Relaxed structures from a DFT study of a free-standing (111) film of 5 cation layers cut from monoclinic (P21/c) Hf0.5Zr0.5O2; Hf and Zr in alternate planes, with 2 × (O replaced by 2 F) on each face per 49 Å² cell

They can include metastable forms, forms that only their symmetry keeps from distorting, and reference structures, such as a clean host or a free molecule. Many lattices were held, and may come from another functional. Learned potentials proposed many of the starting structures, and made any amorphous part.

A film (8 F, 10 Hf, 36 O and 10 Zr atoms), relaxed in r2SCAN+rVV10:
64
Lattice="7.2949 0 0 -3.1298 6.7151 0 0 0 28.7" pbc="T T F"
F 3.954 4.481 6.98
F -0.572 3.379 7.245
F -1.075 6.136 7.484
F -0.234 0.843 7.95
O 1.611 5.408 7.899
O 3.527 1.952 8.153
Zr 5.051 0.545 8.65
Zr 1.765 1.09 8.661
Hf 3.247 4.148 8.719
Hf -0.143 4.572 8.683
O 1.328 3.107 9.147
O 5.213 4.323 9.393
O 0.087 6.61 9.666
O 2.989 5.867 9.91
O 5.631 1.629 10.279
O 1.116 0.921 10.605
O 3.315 3.197 10.755
O -0.073 4.352 10.938
Zr 5.271 3.394 11.306
Zr 1.42 2.924 11.449
Hf 6.54 0.206 11.591
Hf -0.466 6.424 11.703
O -2.372 5.483 12.049
O 1.502 6.582 12.221
O -0.462 2.185 12.438
O 2.344 1.435 12.753
O 1.943 3.969 13.118
O 4.685 3.22 13.404
O -0.379 5.488 13.611
O 3.477 6.672 13.813
Zr 1.578 5.682 14.211
Zr -2.321 5.197 14.263
Hf 2.843 2.527 14.414
Hf 6.232 2.035 14.465
O 4.33 1.07 14.853
O 0.906 2.216 15.027
O 3.128 4.487 15.297
O -1.378 3.74 15.564
O -1.786 6.271 15.929
O 0.976 5.52 16.254
O 6.32 1.12 16.413
O 2.884 2.259 16.618
Zr 0.982 1.299 16.967
Zr 4.405 0.802 17.083
Hf -0.899 4.8 17.229
Hf 2.543 4.316 17.37
O 0.588 3.394 17.74
O 4.506 4.506 17.898
O 2.531 0.071 18.083
O 2.221 6.067 18.391
O 4.864 1.839 18.763
O 0.425 1.099 19.022
O 2.606 3.372 19.265
O -0.813 4.635 19.546
Hf 5.91 0.453 19.998
Zr 0.661 3.162 20.025
Zr 4.563 3.571 19.981
Hf -1.251 6.632 20.006
O 4.277 5.793 20.537
F 3.9 0.141 20.672
O 6.213 2.294 20.803
F 1.653 1.54 21.202
F 1.126 4.344 21.462
F 3.845 3.255 21.72

A film (8 F, 10 Hf, 36 O and 10 Zr atoms), relaxed in r2SCAN+rVV10:
64
Lattice="7.2949 0 0 -3.1298 6.7151 0 0 0 28.7" pbc="T T F"
F 3.807 4.705 6.987
F -0.426 3.703 7.059
F -1.131 6.199 7.46
F 1.498 5.609 7.681
O -0.266 1.1 7.976
O 3.545 2.046 8.14
Zr 5.203 0.75 8.578
Zr 1.646 1.171 8.58
Hf 3.33 4.104 8.73
Hf -0.188 4.676 8.685
O 1.362 3.288 9.108
O 5.257 4.223 9.339
O 0.026 6.6 9.613
O 2.922 5.882 9.797
O 5.551 1.646 10.327
O 1.075 1.002 10.564
O 3.326 3.277 10.79
O -0.105 4.368 10.963
Zr 1.423 2.965 11.421
Zr 5.292 3.41 11.36
Hf 6.507 0.203 11.543
Hf -0.477 6.466 11.64
O -2.386 5.512 11.987
O 1.489 6.558 12.189
O -0.48 2.178 12.434
O 2.357 1.469 12.71
O 1.898 3.971 13.128
O 4.675 3.247 13.404
O -0.411 5.532 13.589
O 3.455 6.669 13.784
Zr 1.552 5.692 14.192
Zr -2.33 5.224 14.25
Hf 2.822 2.536 14.401
Hf 6.221 2.038 14.458
O 4.319 1.082 14.835
O 0.897 2.193 15.013
O 3.111 4.492 15.289
O -1.374 3.753 15.544
O -1.812 6.27 15.931
O 0.958 5.529 16.242
O 6.304 1.13 16.406
O 2.87 2.258 16.61
Zr 0.97 1.301 16.965
Zr 4.392 0.804 17.072
Hf -0.911 4.798 17.22
Hf 2.531 4.318 17.358
O 0.577 3.394 17.727
O 4.496 4.493 17.888
O 2.518 0.07 18.078
O 2.215 6.07 18.376
O 4.843 1.833 18.761
O 0.412 1.099 19.017
O 2.59 3.377 19.26
O -0.825 4.63 19.54
Hf 5.896 0.45 19.991
Zr 0.649 3.158 20.022
Zr 4.548 3.567 19.975
Hf -1.263 6.627 20
O 4.264 5.788 20.527
F 3.89 0.125 20.666
O 6.198 2.289 20.798
F 1.646 1.534 21.195
F 1.103 4.327 21.472
F 3.829 3.251 21.713

A film (8 F, 10 Hf, 36 O and 10 Zr atoms), relaxed in r2SCAN+rVV10:
64
Lattice="7.2949 0 0 -3.1298 6.7151 0 0 0 28.7" pbc="T T F"
F 3.941 4.513 6.978
F -0.577 3.425 7.227
F -1.093 6.172 7.481
F -0.25 0.89 7.946
O 1.599 5.443 7.897
O 3.514 1.986 8.155
Zr 5.04 0.577 8.649
Zr 1.751 1.124 8.659
Hf 3.235 4.18 8.718
Hf -0.157 4.604 8.678
O 1.313 3.14 9.145
O 5.203 4.346 9.39
O 0.073 6.638 9.663
O 2.985 5.904 9.902
O 5.608 1.655 10.288
O 1.103 0.952 10.604
O 3.299 3.243 10.758
O -0.09 4.379 10.944
Zr 5.257 3.42 11.311
Zr 1.407 2.953 11.451
Hf 6.527 0.232 11.594
Hf -0.48 6.451 11.699
O -2.384 5.513 12.05
O 1.492 6.595 12.22
O -0.47 2.203 12.443
O 2.35 1.467 12.74
O 1.906 3.982 13.135
O 4.674 3.245 13.405
O -0.399 5.545 13.62
O 3.459 6.686 13.827
Zr 1.561 5.708 14.212
Zr -2.327 5.215 14.269
Hf 2.823 2.527 14.421
Hf 6.233 2.053 14.476
O 4.325 1.101 14.877
O 0.911 2.19 15.042
O 3.11 4.484 15.292
O -1.354 3.77 15.539
O -1.835 6.26 15.973
O 0.969 5.557 16.254
O 6.302 1.188 16.445
O 2.869 2.252 16.678
Zr 0.965 1.281 17.034
Zr 4.415 0.833 17.124
Hf -0.925 4.78 17.247
Hf 2.502 4.328 17.314
O 0.601 3.403 17.705
O 4.48 4.429 17.861
O 2.545 0.01 18.122
O 2.305 6.093 18.319
O 4.894 1.841 18.887
O 0.472 1.147 19.081
O 2.538 3.527 19.326
O -0.863 4.474 19.575
Zr 0.697 3.076 20.019
Zr 4.47 3.637 19.975
Hf 5.744 0.278 20.063
Hf -1.129 6.559 20.082
O 4.26 5.724 20.534
O 0.795 6.591 20.658
F 6.265 2.089 21.019
F 1.693 1.5 21.215
F 3.95 3.084 21.722
F 0.887 3.976 21.688
